Relaxed point defects in Ta5N6 (P63/mcm)

Each is one defect in a periodic cell, named by the atoms that it adds and removes. Nearby atoms may have rearranged, and its site needn't be the most stable one. Unless it was free, the lattice is the bulk crystal's, which may come from another functional.

Os in place of one Ta atom (N48OsTa39), relaxed in r2SCAN:
88
Lattice="-10.3705 0 0 5.1852 -8.9811 0 0 0 10.4211" pbc="T T T"
Ta -2.785 -7.373 0
Ta 2.785 -7.373 0
Os -5.185 -5.987 0
Ta 0 -6.047 0
Ta -5.185 -3.216 0
Ta 0 -2.994 0
Ta -7.726 -1.467 0
Ta -2.644 -1.467 0
N -1.805 -8.962 1.251
N 3.414 -8.963 1.254
N -4.321 -7.436 1.336
N 0.919 -7.427 1.251
N -6.872 -6.011 1.336
N -1.723 -6.034 1.254
N -4.362 -4.515 1.336
N 0.81 -4.492 1.255
N -6.876 -2.965 1.254
N -1.703 -2.946 1.255
N -4.299 -1.573 1.251
N -9.478 -1.543 1.255
Ta 1.676 -8.968 2.597
Ta -0.849 -7.536 2.597
Ta 4.337 -7.531 2.648
Ta -3.424 -5.95 2.648
Ta 1.73 -5.933 2.627
Ta -6.098 -4.481 2.648
Ta -0.912 -4.492 2.607
Ta -8.617 -3.034 2.607
Ta -3.41 -3.023 2.627
Ta -6.012 -1.458 2.597
Ta -0.842 -1.455 2.607
Ta -8.69 -0.026 2.627
N 0.872 -7.445 3.944
N -4.291 -1.523 3.944
N -6.951 -0.013 3.944
N -4.303 -7.478 3.958
N -1.699 -6.03 3.951
N 3.453 -6.006 3.958
N -4.335 -4.478 3.958
N 0.815 -4.487 3.95
N -1.7 -2.953 3.95
N -6.891 -2.947 3.951
N 0.885 -1.542 3.95
N -1.78 -0.004 3.951
Ta -2.611 -7.473 5.211
Ta 2.611 -7.473 5.211
Ta -5.185 -5.987 5.211
Ta 0 -6.004 5.211
Ta -5.185 -3.015 5.211
Ta 0 -2.994 5.211
Ta -7.764 -1.489 5.211
Ta -2.607 -1.489 5.211
N 4.303 -7.478 6.463
N -0.872 -7.445 6.477
N -3.453 -6.006 6.463
N 1.699 -6.03 6.47
N -6.035 -4.478 6.463
N -0.815 -4.487 6.471
N 1.7 -2.953 6.471
N -3.479 -2.947 6.47
N -6.079 -1.523 6.477
N -0.885 -1.542 6.471
N -8.591 -0.004 6.47
N -3.419 -0.013 6.477
Ta -1.676 -8.968 7.824
Ta -4.337 -7.531 7.773
Ta 0.849 -7.536 7.824
Ta 3.424 -5.95 7.773
Ta -1.73 -5.933 7.794
Ta -4.273 -4.481 7.773
Ta 0.912 -4.492 7.814
Ta -6.96 -3.023 7.794
Ta -1.754 -3.034 7.814
Ta -9.529 -1.455 7.814
Ta -4.358 -1.458 7.824
Ta -1.68 -0.026 7.794
N -6.049 -7.436 9.085
N -3.498 -6.011 9.085
N -6.008 -4.515 9.085
N -3.414 -8.963 9.167
N 1.805 -8.962 9.17
N -0.919 -7.427 9.17
N 1.723 -6.034 9.167
N -0.81 -4.492 9.167
N -3.494 -2.965 9.167
N -8.668 -2.946 9.167
N -6.071 -1.573 9.17
N -0.893 -1.543 9.167

Os in place of one N atom (N47OsTa40), relaxed in r2SCAN:
88
Lattice="-10.3705 0 0 5.1852 -8.9811 0 0 0 10.4211" pbc="T T T"
Ta 2.597 -7.488 0.006
Ta -5.181 -5.989 0.009
Ta -0.011 -5.997 0.019
Ta -5.196 -2.984 0.019
Ta 0.004 -2.992 0.009
Ta -2.588 -1.493 0.006
N -4.334 -4.487 1.237
N 0.851 -4.494 1.237
N -4.287 -7.454 1.266
N 0.9 -7.453 1.27
N -6.885 -6.032 1.27
N -1.697 -6.034 1.26
N -6.882 -2.947 1.26
N -1.7 -2.949 1.27
N -9.472 -1.527 1.266
N -4.285 -1.528 1.27
N -6.923 0 1.268
N -1.755 0 1.263
Ta -6.004 -7.527 2.601
Ta -0.8 -7.526 2.597
Ta -3.404 -5.952 2.586
Ta 1.779 -5.945 2.594
Ta -6.07 -4.498 2.585
Ta -0.884 -4.483 2.585
Ta -8.589 -3.029 2.586
Ta -3.406 -3.036 2.594
Ta -5.985 -1.455 2.597
Ta -0.819 -1.454 2.601
Ta -8.654 0 2.594
Ta -3.48 0 2.61
N -4.298 -7.427 3.925
N 0.918 -7.424 3.946
N -1.659 -5.993 3.918
N -4.3 -4.503 3.875
N 0.885 -4.478 3.875
N -6.844 -2.988 3.918
N -4.267 -1.558 3.946
N 0.888 -1.554 3.925
N -6.884 0 3.931
N -6.86 -6.029 3.958
N -1.675 -2.953 3.958
N -1.756 0 3.964
Ta 2.591 -7.466 5.199
Ta -2.46 -7.446 5.227
Ta -5.128 -5.881 5.238
Ta 0.037 -5.85 5.209
Ta -5.148 -3.131 5.209
Ta 0.057 -3.1 5.238
Ta -7.646 -1.535 5.227
Ta -2.594 -1.515 5.199
Os -9.39 0 5.817
N -0.873 -7.429 6.495
N 4.263 -7.419 6.494
N -3.47 -5.963 6.505
N 1.702 -6.035 6.492
N 1.715 -3.018 6.505
N -3.483 -2.946 6.492
N -6.058 -1.552 6.495
N -0.922 -1.562 6.494
N -3.406 0 6.472
N -6.038 -4.496 6.554
N -0.852 -4.485 6.554
Ta 0.816 -7.536 7.823
Ta -1.77 -5.941 7.839
Ta 3.412 -5.946 7.848
Ta -6.956 -3.04 7.839
Ta -1.773 -3.036 7.848
Ta -4.369 -1.445 7.823
Ta -6.936 0 7.785
Ta -4.389 -7.464 7.896
Ta -4.285 -4.469 7.858
Ta 0.9 -4.512 7.858
Ta 0.796 -1.517 7.896
Ta -1.708 0 7.855
N -8.664 0 9.137
N -0.904 -7.459 9.154
N 4.276 -7.458 9.189
N -3.454 -5.976 9.194
N 1.693 -6.046 9.173
N -6.029 -4.483 9.202
N -0.844 -4.498 9.202
N 1.731 -3.005 9.194
N -3.492 -2.935 9.173
N -6.089 -1.522 9.154
N -0.909 -1.523 9.189
N -3.443 0 9.17
Ta -2.602 -7.523 10.401
Ta -7.787 -1.459 10.401

Nb in place of one Ta atom (N48NbTa39), relaxed in r2SCAN:
88
Lattice="-10.3705 0 0 5.1852 -8.9811 0 0 0 10.4211" pbc="T T T"
Ta -2.594 -7.488 0.006
Ta 2.593 -7.486 0.001
Ta 0.001 -5.99 0.001
Ta -5.184 -2.991 0.001
Ta -7.779 -1.493 0.006
Ta -2.592 -1.495 0.001
N -4.304 -7.432 1.26
N 0.887 -7.449 1.267
N -6.892 -6.022 1.267
N -1.708 -6.027 1.268
N -4.363 -4.488 1.266
N 0.822 -4.493 1.266
N -6.893 -2.954 1.268
N -1.706 -2.959 1.267
N -4.298 -1.532 1.267
N 0.882 -1.549 1.26
N -6.937 0 1.259
N -1.764 0 1.267
Ta -6.019 -7.523 2.605
Ta -0.836 -7.529 2.605
Ta -3.436 -5.944 2.605
Ta 1.755 -5.946 2.605
Ta -6.098 -4.488 2.605
Ta -0.912 -4.493 2.605
Ta -3.43 -3.035 2.605
Ta 1.749 -3.038 2.605
Ta -6.021 -1.452 2.605
Ta -0.834 -1.458 2.605
Nb -8.684 0 2.605
Ta -3.5 0 2.605
N 0.887 -7.449 3.944
N -6.892 -6.022 3.944
N -1.708 -6.027 3.943
N -4.363 -4.488 3.945
N 0.822 -4.493 3.945
N -6.893 -2.954 3.943
N -1.706 -2.959 3.944
N -4.298 -1.532 3.944
N -1.764 0 3.944
N -4.304 -7.432 3.95
N 0.882 -1.549 3.95
N -6.937 0 3.951
Ta -2.594 -7.488 5.204
Ta 2.593 -7.486 5.21
Ta -5.19 -5.981 5.216
Ta 0.001 -5.99 5.21
Ta -5.184 -2.991 5.21
Ta -0.005 -3 5.216
Ta -7.779 -1.493 5.204
Ta -2.592 -1.495 5.21
N -0.888 -7.448 6.477
N 4.299 -7.448 6.477
N -3.479 -6.025 6.475
N 1.707 -6.024 6.477
N -6.012 -4.487 6.478
N -0.826 -4.494 6.478
N -3.478 -2.957 6.477
N 1.706 -2.956 6.475
N -6.073 -1.533 6.477
N -0.886 -1.533 6.477
N -8.602 0 6.476
N -3.416 0 6.477
Ta -4.346 -7.526 7.816
Ta 0.839 -7.526 7.816
Ta -1.754 -5.947 7.816
Ta 3.43 -5.945 7.816
Ta -4.274 -4.49 7.816
Ta 0.911 -4.491 7.816
Ta -6.939 -3.034 7.816
Ta -1.755 -3.036 7.816
Ta -4.346 -1.455 7.816
Ta 0.839 -1.455 7.816
Ta -6.867 0 7.816
Ta -1.681 0 7.816
N -0.888 -7.448 9.155
N 4.299 -7.448 9.154
N -3.479 -6.025 9.156
N 1.707 -6.024 9.155
N -6.012 -4.487 9.154
N -0.826 -4.494 9.154
N -3.478 -2.957 9.155
N 1.706 -2.956 9.156
N -6.073 -1.533 9.155
N -0.886 -1.533 9.154
N -8.602 0 9.155
N -3.416 0 9.154
Ta -5.19 -5.981 10.415
Ta -0.005 -3 10.415

Nb in place of one N atom (N47NbTa40), relaxed in r2SCAN:
88
Lattice="-10.3705 0 0 5.1852 -8.9811 0 0 0 10.4211" pbc="T T T"
Ta 2.625 -7.481 0.004
Ta 0.009 -5.988 0.032
Ta -5.176 -2.994 0.032
Ta -2.561 -1.5 0.004
N -4.281 -7.448 1.258
N 0.911 -7.448 1.268
N -6.868 -6.02 1.272
N -1.692 -6.021 1.272
N -4.336 -4.504 1.269
N 0.849 -4.477 1.269
N -6.878 -2.96 1.272
N -1.683 -2.961 1.272
N -9.466 -1.534 1.258
N -4.275 -1.533 1.268
N -6.901 0 1.264
N -1.753 0 1.283
Ta -6.007 -7.514 2.582
Ta -0.82 -7.524 2.61
Ta -3.406 -5.95 2.612
Ta 1.775 -5.941 2.608
Ta -6.075 -4.493 2.606
Ta -0.89 -4.489 2.606
Ta -8.591 -3.031 2.612
Ta -3.41 -3.04 2.608
Ta -6.005 -1.457 2.61
Ta -0.822 -1.467 2.582
Ta -8.651 0 2.564
Ta -3.473 0 2.614
N -4.27 -7.46 3.931
N 0.882 -7.464 3.929
N -1.696 -6.054 3.948
N -4.344 -4.485 3.943
N 0.841 -4.496 3.943
N -6.881 -2.928 3.948
N -9.455 -1.521 3.931
N -4.304 -1.517 3.929
N -6.957 0 3.931
N -6.868 -6.037 3.961
N -1.683 -2.944 3.961
N -1.723 0 3.998
Ta 2.501 -7.417 5.206
Ta -5.129 -5.95 5.238
Ta -0.027 -5.991 5.202
Ta -5.212 -2.99 5.202
Ta 0.056 -3.031 5.238
Ta -2.684 -1.564 5.206
Ta -2.577 -7.583 5.354
Ta -7.763 -1.398 5.354
Nb -10.188 0 5.362
N -0.814 -7.426 6.5
N 4.273 -7.426 6.504
N -3.469 -5.97 6.5
N 1.723 -6.017 6.519
N -5.986 -4.49 6.507
N -0.801 -4.491 6.507
N -3.462 -2.964 6.519
N 1.716 -3.011 6.5
N -5.999 -1.555 6.5
N -0.912 -1.555 6.504
N -3.371 0 6.493
Ta -6.806 0 7.745
Ta -4.348 -7.481 7.839
Ta -1.733 -5.932 7.829
Ta -4.255 -4.476 7.843
Ta 0.93 -4.505 7.843
Ta -6.919 -3.049 7.829
Ta 0.837 -1.501 7.839
Ta 0.868 -7.526 7.852
Ta -6.924 -5.944 7.856
Ta -1.738 -3.037 7.856
Ta -4.317 -1.455 7.852
Ta -1.672 0 7.875
N -8.554 0 9.063
N 4.31 -7.481 9.189
N -0.877 -7.429 9.164
N -3.419 -6.001 9.175
N 1.728 -6.016 9.195
N -5.994 -4.488 9.18
N -0.808 -4.493 9.18
N -8.604 -2.98 9.175
N -3.457 -2.965 9.195
N -6.063 -1.552 9.164
N -0.875 -1.5 9.189
N -3.414 0 9.185
Ta -2.572 -7.51 10.414
Ta -5.159 -6.005 10.402
Ta 0.026 -2.976 10.402
Ta -7.758 -1.471 10.414

Zr in place of one Ta atom (N48Ta39Zr), relaxed in r2SCAN:
88
Lattice="-10.3705 0 0 5.1852 -8.9811 0 0 0 10.4211" pbc="T T T"
Ta -2.573 -7.496 0
Ta 2.573 -7.496 0
Zr -5.185 -5.987 0
Ta 0 -5.984 0
Ta -5.185 -2.971 0
Ta 0 -2.994 0
Ta -7.781 -1.499 0
Ta -2.589 -1.499 0
N -4.261 -7.471 1.294
N 0.88 -7.451 1.272
N -1.705 -6.025 1.269
N 3.438 -6.046 1.294
N 0.822 -4.491 1.266
N -4.363 -4.445 1.294
N -6.893 -2.954 1.269
N -1.708 -2.957 1.266
N -4.3 -1.527 1.272
N 0.886 -1.533 1.266
N -6.95 -0.003 1.272
N -1.773 -0.002 1.269
Ta -0.838 -7.526 2.61
Ta 4.349 -7.531 2.614
Ta -3.43 -5.94 2.614
Ta 1.746 -5.949 2.614
Ta -6.103 -4.491 2.614
Ta -0.914 -4.49 2.606
Ta -3.432 -3.028 2.614
Ta 1.753 -3.037 2.606
Ta -6.026 -1.453 2.61
Ta -0.839 -1.454 2.606
Ta -8.684 -0.004 2.614
Ta -3.506 -0.002 2.61
N -4.298 -7.449 3.95
N -1.706 -6.021 3.949
N 3.476 -6.025 3.95
N -4.363 -4.489 3.95
N 0.821 -4.489 3.945
N -6.896 -2.958 3.949
N -1.705 -2.957 3.945
N 0.884 -1.535 3.945
N -1.768 -0.003 3.949
N 0.883 -7.452 3.951
N -4.302 -1.529 3.951
N -6.951 0 3.951
Ta -2.59 -7.486 5.211
Ta 2.59 -7.486 5.211
Ta -5.185 -5.987 5.211
Ta 0 -5.983 5.211
Ta -5.185 -2.991 5.211
Ta 0 -2.994 5.211
Ta -7.782 -1.499 5.211
Ta -2.589 -1.499 5.211
N -0.883 -7.452 6.47
N 4.298 -7.449 6.471
N -3.476 -6.025 6.471
N 1.706 -6.021 6.472
N -6.008 -4.489 6.471
N -0.821 -4.489 6.476
N -3.475 -2.958 6.472
N 1.705 -2.957 6.476
N -6.068 -1.529 6.47
N -0.884 -1.535 6.476
N -8.602 -0.003 6.472
N -3.419 0 6.47
Ta -4.349 -7.531 7.808
Ta 0.838 -7.526 7.811
Ta -1.746 -5.949 7.807
Ta 3.43 -5.94 7.808
Ta -4.267 -4.491 7.808
Ta 0.914 -4.49 7.815
Ta -6.938 -3.028 7.807
Ta -1.753 -3.037 7.815
Ta -4.344 -1.453 7.811
Ta 0.839 -1.454 7.815
Ta -6.864 -0.002 7.811
Ta -1.687 -0.004 7.807
N -0.88 -7.451 9.149
N 4.261 -7.471 9.127
N -3.438 -6.046 9.127
N -6.008 -4.445 9.127
N -6.07 -1.527 9.149
N -3.42 -0.003 9.149
N 1.705 -6.025 9.152
N -0.822 -4.491 9.155
N -3.477 -2.954 9.152
N 1.708 -2.957 9.155
N -0.886 -1.533 9.155
N -8.598 -0.002 9.152

Zr in place of one N atom (N47Ta40Zr), relaxed in r2SCAN:
88
Lattice="-10.3705 0 0 5.1852 -8.9811 0 0 0 10.4211" pbc="T T T"
Ta 2.614 -7.486 0.018
Ta 0.013 -5.991 0.036
Ta -5.172 -2.99 0.036
Ta -2.571 -1.495 0.018
N -4.318 -4.506 1.243
N 0.867 -4.475 1.243
N 0.911 -7.453 1.28
N -4.276 -7.449 1.255
N -6.862 -6.022 1.261
N -1.687 -6.031 1.27
N -1.677 -2.959 1.261
N -6.872 -2.95 1.27
N -9.461 -1.532 1.255
N -4.274 -1.528 1.28
N -6.89 0 1.261
N -1.741 0 1.275
Ta -5.996 -7.515 2.575
Ta -0.806 -7.529 2.612
Ta -3.393 -5.956 2.599
Ta 1.789 -5.942 2.6
Ta -6.06 -4.494 2.586
Ta -0.875 -4.488 2.586
Ta -8.578 -3.025 2.599
Ta -3.396 -3.039 2.6
Ta -5.992 -1.452 2.612
Ta -0.81 -1.466 2.575
Ta -8.635 0 2.563
Ta -3.466 0 2.616
N -4.253 -7.431 3.933
N -1.681 -6.042 3.94
N -4.302 -4.483 3.882
N 0.883 -4.498 3.882
N -6.866 -2.939 3.94
N -9.438 -1.55 3.933
N -6.941 0 3.931
N 0.901 -7.436 3.956
N -6.856 -6.035 3.952
N -1.67 -2.946 3.952
N -4.284 -1.545 3.956
N -1.753 0 3.973
Ta 2.522 -7.411 5.217
Ta -0.058 -5.897 5.194
Ta -5.128 -5.837 5.234
Ta -5.243 -3.084 5.194
Ta 0.058 -3.144 5.234
Ta -2.664 -1.57 5.217
Zr -10.264 0 5.319
Ta -2.56 -7.588 5.366
Ta -7.745 -1.393 5.366
N -0.824 -7.408 6.51
N 4.267 -7.401 6.516
N -3.477 -5.966 6.506
N 1.706 -6.022 6.501
N -3.479 -2.959 6.501
N 1.708 -3.015 6.506
N -6.009 -1.574 6.51
N -0.918 -1.58 6.516
N -3.372 0 6.49
N -6.032 -4.494 6.561
N -0.847 -4.487 6.561
Ta -4.347 -7.473 7.848
Ta 0.855 -7.53 7.845
Ta -1.742 -5.939 7.843
Ta -6.927 -3.043 7.843
Ta -4.33 -1.451 7.845
Ta 0.838 -1.508 7.848
Ta -6.817 0 7.752
Ta 3.433 -5.949 7.866
Ta -4.264 -4.473 7.855
Ta 0.921 -4.508 7.855
Ta -1.752 -3.032 7.866
Ta -1.684 0 7.891
N -8.564 0 9.082
N 4.295 -7.488 9.198
N -0.878 -7.434 9.167
N -3.416 -6 9.182
N 1.719 -6.031 9.188
N -6.009 -4.482 9.199
N -0.824 -4.499 9.199
N -8.601 -2.981 9.182
N -3.466 -2.95 9.188
N -6.063 -1.547 9.167
N -0.89 -1.493 9.198
N -3.427 0 9.19
Ta -2.572 -7.51 10.413
Ta -5.158 -6.002 10.385
Ta 0.027 -2.979 10.385
Ta -7.757 -1.471 10.413

Pd in place of one Ta atom (N48PdTa39), relaxed in r2SCAN:
88
Lattice="-10.3705 0 0 5.1852 -8.9811 0 0 0 10.4211" pbc="T T T"
Ta -2.807 -7.36 0
Ta 2.807 -7.36 0
Ta 0 -6.067 0
Pd -5.185 -5.987 0
Ta -5.185 -3.242 0
Ta 0 -2.994 0
Ta -7.709 -1.457 0
Ta -2.661 -1.457 0
N -1.791 -8.978 1.263
N 3.411 -8.958 1.255
N 0.898 -7.432 1.263
N -1.726 -6.039 1.255
N 0.795 -4.498 1.257
N -6.871 -2.966 1.255
N -1.7 -2.929 1.257
N -9.465 -1.553 1.257
N -4.292 -1.552 1.263
N -4.23 -7.527 1.386
N 3.375 -6.045 1.386
N -4.33 -4.391 1.386
Ta 1.676 -8.963 2.61
Ta -6.018 -7.526 2.625
Ta -0.853 -7.539 2.61
Ta -3.436 -5.94 2.625
Ta 1.705 -5.944 2.65
Ta -6.101 -4.497 2.625
Ta -0.921 -4.489 2.61
Ta -3.407 -2.995 2.65
Ta 1.755 -3.044 2.61
Ta -6.008 -1.46 2.61
Ta -0.834 -1.449 2.61
Ta -8.668 -0.042 2.65
N -4.299 -7.468 3.963
N 0.862 -7.459 3.963
N -1.709 -6.022 3.957
N 3.46 -6.015 3.963
N -4.346 -4.479 3.963
N 0.804 -4.479 3.957
N -6.893 -2.96 3.957
N -1.689 -2.947 3.957
N 0.885 -1.554 3.957
N -4.298 -1.508 3.963
N -6.935 -0.015 3.963
N -1.768 0.001 3.957
Ta -2.605 -7.477 5.211
Ta 2.605 -7.477 5.211
Ta -5.185 -5.987 5.211
Ta 0 -6.004 5.211
Ta -5.185 -3.008 5.211
Ta 0 -2.994 5.211
Ta -7.764 -1.489 5.211
Ta -2.607 -1.489 5.211
N -0.862 -7.459 6.459
N 4.299 -7.468 6.458
N -3.46 -6.015 6.458
N 1.709 -6.022 6.464
N -6.024 -4.479 6.458
N -0.804 -4.479 6.464
N -3.478 -2.96 6.464
N 1.689 -2.947 6.464
N -0.885 -1.554 6.464
N -6.073 -1.508 6.459
N -8.602 0.001 6.464
N -3.436 -0.015 6.459
Ta -1.676 -8.963 7.811
Ta -4.352 -7.526 7.796
Ta 0.853 -7.539 7.811
Ta -6.934 -5.94 7.796
Ta -1.705 -5.944 7.771
Ta -4.27 -4.497 7.796
Ta 0.921 -4.489 7.811
Ta -6.963 -2.995 7.771
Ta -1.755 -3.044 7.811
Ta -4.363 -1.46 7.811
Ta 0.834 -1.449 7.811
Ta -1.702 -0.042 7.771
N 4.23 -7.527 9.035
N -3.375 -6.045 9.035
N -6.041 -4.391 9.035
N -3.411 -8.958 9.166
N 1.791 -8.978 9.158
N -0.898 -7.432 9.158
N 1.726 -6.039 9.166
N -0.795 -4.498 9.164
N -3.5 -2.966 9.166
N -8.67 -2.929 9.164
N -6.078 -1.552 9.158
N -0.906 -1.553 9.164

Pd in place of one N atom (N47PdTa40), relaxed in r2SCAN:
88
Lattice="-10.3705 0 0 5.1852 -8.9811 0 0 0 10.4211" pbc="T T T"
Ta 2.637 -7.467 0.013
Ta 0.002 -5.998 0.042
Ta -5.183 -2.983 0.042
Ta -2.548 -1.514 0.013
N -4.29 -7.447 1.246
N -9.475 -1.534 1.246
N 0.901 -7.447 1.274
N -6.883 -6.014 1.281
N -1.696 -6.034 1.264
N -4.354 -4.492 1.266
N 0.831 -4.489 1.266
N -1.698 -2.967 1.281
N -6.882 -2.947 1.264
N -4.285 -1.535 1.274
N -6.936 0 1.272
N -1.766 0 1.274
Ta -6.02 -7.521 2.602
Ta -0.831 -7.527 2.613
Ta -3.415 -5.942 2.584
Ta 1.761 -5.939 2.616
Ta -6.084 -4.494 2.607
Ta -0.898 -4.488 2.607
Ta -8.6 -3.039 2.584
Ta -3.424 -3.042 2.616
Ta -6.016 -1.454 2.613
Ta -0.835 -1.46 2.602
Ta -8.678 0 2.581
Ta -3.496 0 2.615
N -4.283 -7.407 3.901
N -1.694 -6.032 3.936
N -4.356 -4.491 3.947
N 0.829 -4.49 3.947
N -6.879 -2.949 3.936
N 0.902 -1.574 3.901
N -6.947 0 3.931
N 0.882 -7.448 3.951
N -6.881 -6.018 3.96
N -1.696 -2.963 3.96
N -4.303 -1.533 3.951
N -1.77 0 3.963
Ta 2.572 -7.453 5.204
Ta -5.131 -5.98 5.2
Ta -0.025 -5.999 5.223
Ta -5.211 -2.982 5.223
Ta 0.054 -3.001 5.2
Ta -2.613 -1.528 5.204
Ta -2.504 -7.52 5.279
Ta -7.689 -1.461 5.279
Pd -9.734 0 5.76
N -0.816 -7.444 6.505
N 4.251 -7.394 6.49
N -3.481 -6.013 6.501
N 1.714 -6.022 6.494
N -5.987 -4.495 6.488
N -0.802 -4.486 6.488
N -3.471 -2.959 6.494
N 1.704 -2.968 6.501
N -0.935 -1.587 6.49
N -6.001 -1.537 6.505
N -3.383 0 6.488
Ta -6.812 0 7.747
Ta 0.866 -7.526 7.841
Ta -6.942 -5.933 7.839
Ta -1.736 -5.939 7.826
Ta -4.257 -4.477 7.834
Ta 0.928 -4.504 7.834
Ta -6.921 -3.042 7.826
Ta -1.756 -3.048 7.839
Ta -4.319 -1.455 7.841
Ta -4.362 -7.466 7.898
Ta 0.824 -1.515 7.898
Ta -1.679 0 7.853
N -8.593 0 9.073
N 4.287 -7.468 9.173
N -0.874 -7.439 9.168
N -3.432 -5.975 9.189
N 1.718 -6.029 9.185
N -5.991 -4.478 9.175
N -0.806 -4.504 9.175
N -8.618 -3.006 9.189
N -3.467 -2.953 9.185
N -6.06 -1.542 9.168
N -0.898 -1.514 9.173
N -3.395 0 9.181
Ta -2.578 -7.527 10.378
Ta -5.168 -6 10.4
Ta 0.017 -2.981 10.4
Ta -7.763 -1.454 10.378

Y in place of one Ta atom (N48Ta39Y), relaxed in r2SCAN:
88
Lattice="-10.3705 0 0 5.1852 -8.9811 0 0 0 10.4211" pbc="T T T"
Ta -2.571 -7.497 0
Ta 2.571 -7.497 0
Y -5.185 -5.987 0
Ta 0 -5.985 0
Ta -5.185 -2.969 0
Ta 0 -2.994 0
Ta -7.78 -1.498 0
Ta -2.591 -1.498 0
N -4.22 -7.499 1.337
N 0.876 -7.452 1.275
N 3.394 -6.068 1.337
N -1.705 -6.026 1.27
N 0.819 -4.493 1.266
N -4.359 -4.396 1.337
N -6.892 -2.954 1.27
N -1.708 -2.953 1.266
N -9.482 -1.535 1.266
N -4.299 -1.523 1.275
N -6.947 -0.006 1.275
N -1.774 -0.001 1.27
Ta -0.838 -7.527 2.615
Ta 4.351 -7.535 2.626
Ta 1.734 -5.952 2.625
Ta -3.427 -5.936 2.626
Ta -6.109 -4.491 2.626
Ta -0.917 -4.49 2.608
Ta -3.429 -3.016 2.625
Ta 1.754 -3.039 2.608
Ta -6.026 -1.452 2.615
Ta -0.838 -1.452 2.608
Ta -8.675 -0.013 2.625
Ta -3.507 -0.002 2.615
N 0.816 -4.486 3.949
N -1.701 -2.954 3.949
N 0.885 -1.54 3.949
N -4.297 -7.454 3.96
N 0.877 -7.456 3.958
N -1.705 -6.018 3.954
N 3.471 -6.024 3.96
N -4.359 -4.484 3.96
N -6.899 -2.958 3.954
N -4.303 -1.522 3.958
N -6.944 -0.003 3.958
N -1.767 -0.005 3.954
Ta -2.59 -7.486 5.211
Ta 2.59 -7.486 5.211
Ta -5.185 -5.987 5.211
Ta 0 -5.987 5.211
Ta -5.185 -2.991 5.211
Ta 0 -2.994 5.211
Ta -7.778 -1.497 5.211
Ta -2.592 -1.497 5.211
N -0.877 -7.456 6.463
N 4.297 -7.454 6.461
N -3.471 -6.024 6.461
N 1.705 -6.018 6.467
N -6.011 -4.484 6.461
N -0.816 -4.486 6.472
N -3.472 -2.958 6.467
N 1.701 -2.954 6.472
N -6.067 -1.522 6.463
N -0.885 -1.54 6.472
N -8.604 -0.005 6.467
N -3.426 -0.003 6.463
Ta -4.351 -7.535 7.795
Ta 0.838 -7.527 7.806
Ta -1.734 -5.952 7.796
Ta 3.427 -5.936 7.795
Ta -4.262 -4.491 7.795
Ta 0.917 -4.49 7.814
Ta -6.942 -3.016 7.796
Ta -1.754 -3.039 7.814
Ta -4.345 -1.452 7.806
Ta 0.838 -1.452 7.814
Ta -6.863 -0.002 7.806
Ta -1.695 -0.013 7.796
N -0.876 -7.452 9.146
N 4.22 -7.499 9.084
N -3.394 -6.068 9.084
N -6.011 -4.396 9.084
N -6.071 -1.523 9.146
N -3.423 -0.006 9.146
N 1.705 -6.026 9.151
N -0.819 -4.493 9.155
N -8.663 -2.953 9.155
N -3.479 -2.954 9.151
N -0.889 -1.535 9.155
N -8.596 -0.001 9.151

Y in place of one N atom (N47Ta40Y), relaxed in r2SCAN:
88
Lattice="-10.3705 0 0 5.1852 -8.9811 0 0 0 10.4211" pbc="T T T"
Ta 2.622 -7.477 0.027
Ta 0.019 -5.988 0.042
Ta -5.166 -2.993 0.042
Ta -2.563 -1.504 0.027
N -4.274 -7.447 1.246
N -4.322 -4.506 1.24
N 0.863 -4.475 1.24
N -9.459 -1.534 1.246
N 0.909 -7.453 1.277
N -6.86 -6.016 1.261
N -1.682 -6.03 1.266
N -6.867 -2.951 1.266
N -1.675 -2.965 1.261
N -4.276 -1.528 1.277
N -6.889 0 1.253
N -1.739 0 1.268
Ta -5.993 -7.512 2.571
Ta -0.804 -7.529 2.61
Ta -3.39 -5.95 2.588
Ta 1.79 -5.943 2.598
Ta -6.058 -4.495 2.584
Ta -0.873 -4.487 2.584
Ta -8.575 -3.032 2.588
Ta -3.395 -3.038 2.598
Ta -5.99 -1.452 2.61
Ta -0.808 -1.469 2.571
Ta -8.633 0 2.559
Ta -3.473 0 2.609
N -4.23 -7.393 3.91
N -1.677 -6.035 3.928
N -4.299 -4.48 3.877
N 0.886 -4.502 3.877
N -6.862 -2.947 3.928
N -9.415 -1.589 3.91
N -6.931 0 3.924
N 0.897 -7.437 3.951
N -6.858 -6.032 3.952
N -1.673 -2.949 3.952
N -4.288 -1.544 3.951
N -1.801 0 3.95
Ta 2.509 -7.397 5.223
Ta -0.06 -5.897 5.196
Ta -5.128 -5.824 5.233
Ta 0.058 -3.157 5.233
Ta -5.245 -3.084 5.196
Ta -2.676 -1.584 5.223
Y -10.313 0 5.288
Ta -2.528 -7.575 5.355
Ta -7.713 -1.406 5.355
N -6.116 -7.365 6.535
N -0.82 -7.412 6.518
N -3.48 -5.981 6.512
N 1.702 -6.014 6.507
N -3.483 -2.967 6.507
N 1.705 -3 6.512
N -6.006 -1.569 6.518
N -0.931 -1.616 6.535
N -3.374 0 6.493
N -6.038 -4.492 6.565
N -0.853 -4.489 6.565
Ta 0.853 -7.532 7.85
Ta -1.738 -5.941 7.848
Ta -6.923 -3.04 7.848
Ta -4.332 -1.449 7.85
Ta -6.827 0 7.755
Ta -4.345 -7.463 7.892
Ta 3.425 -5.945 7.87
Ta -4.262 -4.475 7.855
Ta 0.923 -4.507 7.855
Ta -1.76 -3.037 7.87
Ta 0.84 -1.518 7.892
Ta -1.69 0 7.892
N -8.568 0 9.106
N 4.277 -7.497 9.199
N -0.874 -7.435 9.172
N -3.401 -5.982 9.194
N 1.718 -6.032 9.192
N -6.006 -4.48 9.201
N -0.821 -4.501 9.201
N -8.586 -2.999 9.194
N -3.467 -2.949 9.192
N -6.059 -1.546 9.172
N -0.908 -1.484 9.199
N -3.422 0 9.198
Ta -2.567 -7.506 10.409
Ta -5.156 -6.011 10.363
Ta 0.03 -2.97 10.363
Ta -7.753 -1.475 10.409
